Relaxed surfaces of CdHgO2 (C2/m)

Miller indices refer to the conventional cell with roughly a = 5.9 Å, b = 3.4 Å, c = 5.8 Å, beta = 91.3°. A slab's termination, or an adsorbate's site, needn't be the most stable one. Unless it was free, the lattice is the bulk crystal's, which may come from another functional.

A (11-1) slab (6 Cd, 6 Hg and 12 O atoms), relaxed in r2SCAN+rVV10:
24
Lattice="3.4179 0 0 1.5221 6.5974 0 0 0 28.5151" pbc="T T F"
O 3.153 5.128 7.26
Hg 2.485 3.276 7.507
Cd 1.516 6.514 7.63
O 1.793 1.426 7.835
O 1.49 6.412 9.934
Cd 1.694 1.308 10.222
Hg 4.154 4.597 10.26
O 3.414 2.78 10.594
O 1.669 1.098 12.538
Cd 3.388 2.582 12.919
Hg 2.441 5.89 12.917
O 1.691 4.081 13.29
O 3.365 2.371 15.226
Hg 2.615 0.561 15.598
Cd 1.668 3.87 15.596
O 3.386 5.353 15.977
O 1.642 3.671 17.922
Hg 0.902 1.854 18.255
Cd 3.362 5.143 18.294
O 0.147 0.039 18.581
O 3.263 5.025 20.681
Cd 1.644 6.535 20.885
Hg 2.57 3.175 21.009
O 1.903 1.324 21.256

A (100) slab (6 Cd, 6 Hg and 12 O atoms), relaxed in r2SCAN+rVV10:
24
Lattice="3.4321 0 0 0 5.9448 0 0 0 30.9875" pbc="T T F"
O 0 1.028 7.201
Hg 0 2.794 8.063
Cd 1.716 5.901 8.085
O 0 4.601 8.902
O 1.716 0.91 10.175
Cd 0 5.625 11.036
Hg 1.716 2.666 11.098
O 1.716 4.443 12.001
O 0 0.883 13.069
Hg 0 2.638 14.027
Cd 1.716 5.617 14.012
O 0 4.405 14.962
O 1.716 0.846 16.025
Hg 1.716 2.612 16.961
Cd 0 5.577 16.975
O 1.716 4.367 17.919
O 0 0.807 18.986
Hg 0 2.584 19.889
Cd 1.716 5.57 19.951
O 0 4.34 20.812
O 1.716 0.649 22.086
Hg 1.716 2.456 22.925
Cd 0 5.293 22.902
O 1.716 4.222 23.787

A (11-1) slab (8 Cd, 8 Hg and 16 O atoms), relaxed in r2SCAN+rVV10 with the first 8 atoms held:
32
Lattice="3.4179 0 0 1.5221 6.5974 0 0 0 33.8612" pbc="T T F"
O 3.357 2.362 15.209
Hg 2.614 0.572 15.594
Cd 1.666 3.871 15.594
O 3.393 5.38 15.979
O 1.634 3.652 17.882
Hg 0.891 1.863 18.267
Cd 3.361 5.161 18.267
O 0.148 0.073 18.652
O 3.156 5.125 7.255
Hg 2.489 3.273 7.502
Cd 1.518 6.51 7.625
O 1.795 1.424 7.831
O 1.492 6.41 9.929
Cd 1.695 1.306 10.217
Hg 4.154 4.596 10.256
O 3.414 2.779 10.59
O 1.668 1.097 12.529
Cd 3.386 2.582 12.912
Hg 2.438 5.891 12.913
O 1.688 4.083 13.294
O 3.339 4.949 20.567
Hg 2.589 3.141 20.948
Cd 1.641 6.45 20.949
O 1.836 1.338 21.332
O 1.613 6.253 23.271
Cd 1.81 1.129 23.645
Hg 4.291 4.436 23.606
O 3.534 2.622 23.933
O 1.71 1.011 26.03
Cd 3.509 2.522 26.236
Hg 2.538 5.759 26.359
O 1.871 3.907 26.607
